Relaxed point defects in Sc2TeS2 (Immm)

Each is one defect in a periodic cell, named by the atoms that it adds and removes. Nearby atoms may have rearranged, and its site needn't be the most stable one. Unless it was free, the lattice is the bulk crystal's, which may come from another functional.

One interstitial Cu atom (CuS20Sc20Te10, charge +1), relaxed in r2SCAN+rVV10:
51
Lattice="-3.8995 10.1589 0 -5.8493 -7.6192 -6.2654 -9.7488 -2.5397 6.2654" pbc="T T T"
Sc -5.867 -2.529 -4.174
Sc -9.732 -2.552 -4.13
Sc -9.741 2.552 -4.113
S -9.749 -5.081 -3.858
S -5.878 -5.078 -3.873
S -9.775 0.004 -3.818
S -5.881 0.008 -3.834
S -11.69 -2.544 -2.451
S -7.803 -2.535 -2.458
S -3.918 -2.54 -2.493
S -11.687 -7.629 -2.438
S -11.697 2.544 -2.438
S -7.803 2.548 -2.422
Sc -3.939 -0.008 -2.196
Sc -7.844 5.093 -2.208
Sc -11.699 -5.083 -2.146
Sc -7.809 -5.073 -2.145
Sc -15.609 -0.011 -2.109
Sc -11.7 -0.003 -2.063
Sc -7.797 -0.005 -2.1
Te -13.644 -5.065 -0.014
Te -9.745 -5.095 -0.018
Te -1.952 -0.181 -0.018
Te -5.833 -0.055 -0.008
Te -17.559 -0.025 -0.002
Te -13.658 0.011 0.016
Te -9.738 -0.013 0.02
Te -9.723 5.106 -0.022
Te -5.849 5.275 -0.029
Cu -5.848 7.628 1.102
Sc -11.69 -5.08 2.103
Sc -15.606 0.008 2.149
Sc -11.69 -0.012 2.149
Sc -7.776 -0.002 2.145
Sc -11.67 5.074 2.102
Sc -7.791 5.061 2.137
Sc -3.894 0.013 2.154
S -11.701 -2.541 2.427
S -7.769 -2.544 2.427
S -15.601 2.538 2.418
S -11.675 2.532 2.417
S -7.788 2.535 2.42
S -7.757 7.618 2.445
S -9.744 -0.014 3.835
S -13.635 5.078 3.778
S -9.738 5.077 3.805
S -13.65 -0.001 3.852
Sc -9.719 -2.553 4.07
Sc -13.622 2.547 4.062
Sc -9.739 2.535 4.12
Te -11.717 2.59 6.235

One interstitial Cu atom (CuS20Sc20Te10, charge +3, atomic moments summing to 1.4 μB), loosely relaxed in r2SCAN+rVV10:
51
Lattice="-3.8995 10.1589 0 -5.8493 -7.6192 -6.2654 -9.7488 -2.5397 6.2654" pbc="T T T"
Sc -5.92 -2.569 -4.203
Sc -9.771 -2.545 -4.109
Sc -9.741 2.491 -4.057
S -9.798 -5.102 -3.899
S -5.889 -5.129 -3.874
S -5.89 -0.03 -3.856
S -9.751 -0.026 -3.805
S -7.833 -2.574 -2.46
S -3.935 -2.567 -2.478
S -11.729 -7.65 -2.431
S -11.698 -2.571 -2.405
S -11.696 2.529 -2.393
S -7.791 2.502 -2.362
Sc -7.843 -5.09 -2.21
Sc -7.817 -0.054 -2.151
Sc -3.924 0.012 -2.233
Sc -7.832 5.019 -2.227
Sc -11.719 -5.112 -2.14
Sc -15.674 -0.034 -2.075
Sc -11.665 -0.03 -2.065
Te -13.666 -5.168 0.007
Te -9.72 -5.194 -0.023
Te -5.802 -0.428 0.014
Te -2.037 -0.446 0.006
Te -13.666 0.028 -0.001
Te -9.728 -0.017 0.022
Te -17.616 0.057 0.02
Te -2.015 5.041 -0.023
Te -5.939 5.449 -0.01
Te -9.701 5.454 -0.003
Cu -7.824 7.59 0.005
Sc -11.662 -5.109 2.079
Sc -15.622 -0.03 2.145
Sc -11.715 -0.028 2.135
Sc -7.848 -0.051 2.192
Sc -3.906 0.002 2.227
Sc -7.813 5.007 2.236
Sc -11.71 5.054 2.171
S -11.719 -2.569 2.403
S -15.609 2.508 2.428
S -11.691 2.519 2.41
S -7.814 2.495 2.403
S -7.824 -2.58 2.466
S -7.804 7.586 2.484
S -13.665 5.059 3.803
S -13.673 -0.015 3.863
S -9.796 -0.041 3.858
S -9.77 5.045 3.861
Sc -9.782 -2.574 4.095
Sc -13.644 2.531 4.072
Sc -9.77 2.505 4.134

One interstitial Cu atom (CuS20Sc20Te10, charge +2, atomic moments summing to 0.7 μB), relaxed in r2SCAN+rVV10:
51
Lattice="-3.8995 10.1589 0 -5.8493 -7.6192 -6.2654 -9.7488 -2.5397 6.2654" pbc="T T T"
Sc -5.9 -2.566 -4.231
Sc -9.764 -2.541 -4.143
Sc -9.742 2.484 -4.046
S -9.784 -5.109 -3.921
S -5.891 -5.131 -3.892
S -9.756 -0.026 -3.762
S -5.893 -0.028 -3.826
S -3.932 -2.571 -2.576
S -7.832 -2.574 -2.498
S -11.726 -7.646 -2.41
S -11.696 -2.573 -2.441
S -11.693 2.531 -2.373
S -7.803 2.51 -2.34
Sc -11.719 -5.103 -2.17
Sc -7.843 -5.084 -2.218
Sc -3.928 -0.019 -2.205
Sc -7.829 5.042 -2.237
Sc -7.822 -0.058 -2.119
Sc -15.658 -0.036 -2.039
Sc -11.689 -0.034 -2.03
Te -13.668 -5.111 -0.04
Te -9.723 -5.132 -0.04
Te -5.799 -0.464 0.03
Te -2.041 -0.498 0.023
Te -9.726 -0.099 0.043
Te -17.615 -0.016 0.04
Te -13.67 -0.031 0.044
Te -9.697 5.513 -0.022
Te -5.94 5.489 -0.026
Cu -7.823 7.59 0.004
Sc -11.678 -5.106 2.044
Sc -11.709 5.067 2.139
Sc -15.623 -0.037 2.17
Sc -11.715 -0.034 2.164
Sc -7.835 -0.049 2.206
Sc -3.906 -0.021 2.239
Sc -7.813 5.04 2.205
S -11.712 -2.566 2.436
S -15.611 2.505 2.407
S -11.699 2.52 2.388
S -7.815 2.504 2.372
S -7.818 -2.574 2.502
S -7.808 7.592 2.583
S -9.775 5.043 3.832
S -13.667 5.053 3.765
S -13.677 -0.023 3.893
S -9.787 -0.042 3.876
Sc -9.777 -2.589 4.13
Sc -13.653 2.53 4.056
Sc -9.775 2.511 4.104
Te -11.763 2.577 6.221
